Relaxed structures: Fm-3m CaTe(100) on I-4 BAsO4(100)

3 cells of CaTe(100) on 2 of BAsO4(100), with [011] along [010]; the film is strained by +0.9% and −1.1% in the plane and +0.3% along its normal. The learned potential PET-MAD placed the film on the substrate, for up to three pairs of terminations. DFT then relaxed up to 6 Å on each side of the interface, with the rest of the substrate held and the rest of the film rigid, and the same atoms of each slab alone.

The interface (18 As, 18 B, 18 Ca, 72 O and 18 Te atoms), relaxed in r2SCAN+rVV10:
144
Lattice="4.4472 0 0 0 13.6092 0 0 0 53.76" pbc="T T F"
O 2.957 4.058 7.401
O 2.957 10.863 7.401
O 0.923 5.933 8.092
O 0.923 12.737 8.092
As 2.28 4.945 8.54
As 2.28 11.75 8.54
B 0.138 6.535 9.036
B 0.138 13.34 9.036
O 3.295 6.198 9.285
O 3.295 13.002 9.285
O 0.7 0.785 9.744
O 0.7 7.59 9.744
O 1.547 4.258 9.94
O 1.547 11.063 9.94
O 3.2 2.603 10.221
O 3.2 9.407 10.221
B 2.213 3.441 10.924
B 2.213 10.245 10.924
As 4.418 1.728 10.972
As 4.418 8.532 10.972
O 1.208 2.638 11.655
O 1.208 9.442 11.655
O 2.947 4.206 11.948
O 2.947 11.011 11.948
O 3.715 0.8 12.19
O 3.715 7.605 12.19
O 0.993 6.006 12.455
O 0.993 12.811 12.455
B 0 0 13.182
As 2.224 5.103 13.182
B 0 6.805 13.182
As 2.224 11.908 13.182
O 3.455 6.006 13.916
O 3.455 12.811 13.916
O 0.734 0.798 14.174
O 0.734 7.603 14.174
O 1.49 4.2 14.414
O 1.49 11.005 14.414
O 3.216 2.604 14.672
O 3.216 9.409 14.672
As 0 1.701 15.405
B 2.224 3.402 15.405
As 0 8.506 15.405
B 2.224 10.207 15.405
O 1.232 2.604 16.139
O 1.232 9.409 16.139
O 2.957 4.2 16.398
O 2.957 11.005 16.398
O 3.714 0.798 16.637
O 3.714 7.603 16.637
O 0.992 6.006 16.895
O 0.992 12.811 16.895
B 0 0 17.629
As 2.224 5.103 17.629
B 0 6.805 17.629
As 2.224 11.908 17.629
O 3.455 6.006 18.363
O 3.455 12.811 18.363
O 0.734 0.798 18.621
O 0.734 7.603 18.621
O 1.49 4.2 18.861
O 1.49 11.005 18.861
O 3.216 2.604 19.119
O 3.216 9.409 19.119
As 0 1.701 19.853
B 2.224 3.402 19.853
As 0 8.506 19.853
B 2.224 10.207 19.853
O 1.232 2.604 20.586
O 1.232 9.409 20.586
O 2.957 4.2 20.845
O 2.957 11.005 20.845
O 3.714 0.798 21.084
O 3.714 7.603 21.084
O 0.992 6.006 21.343
O 0.992 12.811 21.343
As 2.226 5.11 22.064
B 4.445 6.805 22.07
As 2.218 11.902 22.079
B 4.443 13.604 22.064
O 3.454 6.008 22.797
O 3.452 12.807 22.8
O 0.738 0.801 23.045
O 0.723 7.611 23.071
O 1.494 4.228 23.299
O 1.49 11.016 23.321
O 3.244 2.659 23.536
O 3.195 9.412 23.641
As 0.037 1.764 24.232
B 2.245 3.447 24.3
As 0.004 8.512 24.302
B 2.197 10.24 24.369
O 1.261 2.615 24.996
O 1.194 9.415 25.063
O 2.93 4.236 25.288
O 2.868 11.04 25.356
O 3.767 0.855 25.481
O 3.76 7.536 25.525
O 1.272 13.181 25.881
O 1.188 6.157 25.991
B 4.338 6.484 26.227
B 4.416 13.452 26.173
As 2.205 4.895 26.706
As 2.231 11.927 26.687
O 3.686 12.751 27.076
O 3.561 5.853 27.155
O 1.559 3.905 27.794
O 1.525 11.259 27.968
Te 3.83 0.888 30.135
Ca 1.607 3.207 30.217
Te 3.83 9.874 30.331
Ca 1.584 12.136 30.309
Te 3.838 5.481 30.408
Ca 1.613 7.699 30.606
Ca 3.833 0.901 33.411
Te 1.61 3.145 33.473
Ca 3.833 5.397 33.542
Ca 3.832 9.981 33.514
Te 1.608 12.244 33.49
Te 1.609 7.696 33.627
Te 3.832 0.891 36.695
Ca 1.609 3.159 36.695
Te 3.832 5.427 36.695
Ca 1.609 7.695 36.695
Te 3.832 9.963 36.695
Ca 1.609 12.232 36.695
Ca 3.832 0.891 39.883
Te 1.609 3.159 39.883
Ca 3.832 5.427 39.883
Te 1.609 7.695 39.883
Ca 3.832 9.963 39.883
Te 1.609 12.232 39.883
Te 3.835 0.892 43.037
Te 3.835 5.428 43.037
Te 3.835 9.965 43.037
Ca 1.615 3.162 43.089
Ca 1.615 7.698 43.089
Ca 1.615 12.235 43.089
Ca 3.837 0.89 46.13
Ca 3.837 5.426 46.13
Ca 3.837 9.963 46.13
Te 1.612 3.158 46.296
Te 1.612 7.695 46.296
Te 1.612 12.231 46.296

The strained slab of Fm-3m CaTe(100) alone (18 Ca and 18 Te atoms), relaxed in r2SCAN+rVV10:
36
Lattice="4.4472 0 0 0 13.6092 0 0 0 30.24" pbc="T T F"
Te 3.825 0.903 7.116
Te 3.825 5.441 7.113
Te 3.825 9.98 7.114
Ca 1.603 3.17 7.283
Ca 1.603 7.71 7.282
Ca 1.603 12.248 7.282
Ca 3.825 0.907 10.316
Ca 3.825 5.445 10.316
Ca 3.825 9.979 10.316
Te 1.6 3.176 10.373
Te 1.6 7.712 10.372
Te 1.6 12.248 10.371
Te 3.824 0.908 13.526
Ca 1.6 3.176 13.526
Te 3.824 5.444 13.526
Ca 1.6 7.712 13.526
Te 3.824 9.98 13.526
Ca 1.6 12.249 13.526
Ca 3.824 0.908 16.714
Te 1.6 3.176 16.714
Ca 3.824 5.444 16.714
Te 1.6 7.712 16.714
Ca 3.824 9.98 16.714
Te 1.6 12.249 16.714
Te 3.826 0.909 19.868
Ca 1.606 3.179 19.92
Te 3.826 5.445 19.868
Ca 1.606 7.715 19.92
Te 3.826 9.982 19.868
Ca 1.606 12.252 19.92
Ca 3.829 0.907 22.961
Ca 3.829 5.443 22.961
Ca 3.829 9.98 22.961
Te 1.604 3.175 23.127
Te 1.604 7.712 23.127
Te 1.604 12.248 23.127
